Relaxed structures: Zn0.25Mg0.75S0.4375Te0.5625/Hg0.125Zn0.875Se0.1875Te0.8125 on ZnTe(001)

Each layer is strained to the substrate's lattice, and an alloy is one quasirandom cell.

Bulk Hg0.125Zn0.875Se0.1875Te0.8125, strained in its (001) plane (2 Hg, 3 Se, 13 Te and 14 Zn atoms), relaxed in r2SCAN+rVV10:
32
Lattice="8.6083 0 0 0 8.6083 0 0 0 12.0589" pbc="T T T"
Hg 8.574 0.075 0.654
Zn 8.58 4.192 0.655
Zn 4.332 0.025 0.77
Zn 4.331 4.281 0.774
Te 2.105 4.176 2.189
Te 2.207 0.12 2.293
Te 6.505 4.288 2.291
Te 6.402 0.001 2.394
Hg 2.086 6.42 3.835
Zn 2.044 2.178 3.89
Zn 6.542 2.171 3.872
Zn 6.569 6.425 3.867
Te 4.297 2.166 5.293
Se 8.596 2.156 5.288
Te 4.412 6.451 5.395
Se 8.503 6.454 5.385
Zn 8.584 0.02 6.651
Zn 8.583 4.287 6.651
Zn 4.319 0.041 6.842
Zn 4.317 4.27 6.835
Te 2.11 4.294 8.229
Te 2.099 0.023 8.255
Te 6.506 0.038 8.291
Te 6.491 4.276 8.266
Zn 2.157 6.452 9.736
Zn 6.444 6.451 9.74
Zn 2.072 2.174 9.805
Zn 6.556 2.171 9.834
Se 0.004 2.267 11.177
Te 8.605 6.347 11.208
Te 4.321 2.153 11.27
Te 4.302 6.459 11.305

A superlattice of the two layers (4 Hg, 18 Mg, 11 S, 5 Se, 32 Te and 26 Zn atoms), relaxed in r2SCAN:
96
Lattice="8.6083 0 0 0 8.6083 0 0 0 35.7318" pbc="T T T"
Mg 8.392 4.223 0.63
Mg 8.567 0.13 0.802
Mg 4.477 4.242 0.871
Mg 4.312 0.116 0.962
S 2.13 0.157 2.142
S 6.458 0.145 2.184
Te 2.081 4.228 2.18
S 6.492 4.174 2.212
Mg 6.474 6.463 3.271
Zn 6.353 2.152 3.525
Mg 2.117 6.698 3.46
Zn 2.264 2.03 3.632
S 4.345 2.16 4.898
Te 8.569 2.073 4.997
Te 4.348 6.432 5.004
Te 8.542 6.541 5.073
Zn 4.321 4.109 6.31
Mg 4.482 0.2 6.448
Mg 0.032 4.285 6.595
Mg 8.416 0.029 6.834
Te 6.313 4.279 8.048
Te 2.265 0.031 8.124
S 6.321 0.018 8.09
Te 2.334 4.216 8.098
Mg 6.259 1.964 9.557
Mg 6.231 6.644 9.553
Zn 2.344 2.118 9.699
Mg 2.349 6.436 9.79
Te 0.024 2.102 10.999
S 4.306 2.077 11.033
S 4.377 6.528 11.169
Te 8.526 6.522 11.17
Mg 4.499 4.251 12.227
Mg 4.296 0.067 12.491
Mg 8.412 4.227 12.697
Mg 8.604 0.111 12.889
S 6.322 0.113 13.936
Te 2.305 4.217 13.876
S 6.29 4.178 13.905
S 2.275 0.121 13.956
Mg 6.308 6.441 15.014
Zn 6.228 2.142 15.234
Mg 2.267 6.636 15.226
Zn 2.422 2.042 15.362
Te 8.582 2.2 16.512
Te 8.547 6.335 16.61
S 4.372 2.118 16.765
Te 4.362 6.473 16.946
Hg 8.512 0.001 18.203
Zn 4.381 0.205 18.225
Zn 4.338 4.089 18.19
Zn 8.573 4.225 18.172
Te 2.127 4.128 19.659
Te 2.224 0.143 19.751
Te 6.482 4.244 19.786
Te 6.369 0.015 19.949
Hg 2.164 6.415 21.263
Zn 2.036 2.154 21.405
Zn 6.572 2.171 21.421
Zn 6.523 6.396 21.365
Se 0.004 2.146 22.832
Te 4.297 2.163 22.812
Se 8.527 6.438 22.826
Te 4.409 6.438 22.936
Zn 8.589 4.305 24.167
Zn 8.586 8.579 24.166
Zn 4.319 0.044 24.366
Zn 4.315 4.255 24.369
Te 2.099 0.018 25.787
Te 6.509 0.03 25.819
Te 2.108 4.289 25.764
Te 6.498 4.274 25.795
Zn 2.07 2.171 27.349
Zn 2.164 6.447 27.269
Zn 6.441 6.448 27.28
Zn 6.565 2.167 27.374
Se 0.009 2.27 28.74
Te 0.002 6.343 28.74
Te 4.319 2.158 28.827
Te 4.299 6.455 28.848
Hg 0.008 0.059 30.262
Zn 8.58 4.211 30.274
Zn 4.322 0.017 30.376
Zn 4.329 4.292 30.4
Te 2.098 4.213 31.834
Te 2.216 0.099 31.945
Te 6.508 4.32 31.92
Te 6.413 8.597 31.966
Zn 6.528 2.15 33.431
Zn 2.045 2.193 33.508
Zn 6.562 6.47 33.515
Hg 2.056 6.42 33.561
Se 8.564 2.13 34.865
Te 4.313 2.163 34.87
Te 4.437 6.495 35.078
Se 8.445 6.509 35.129
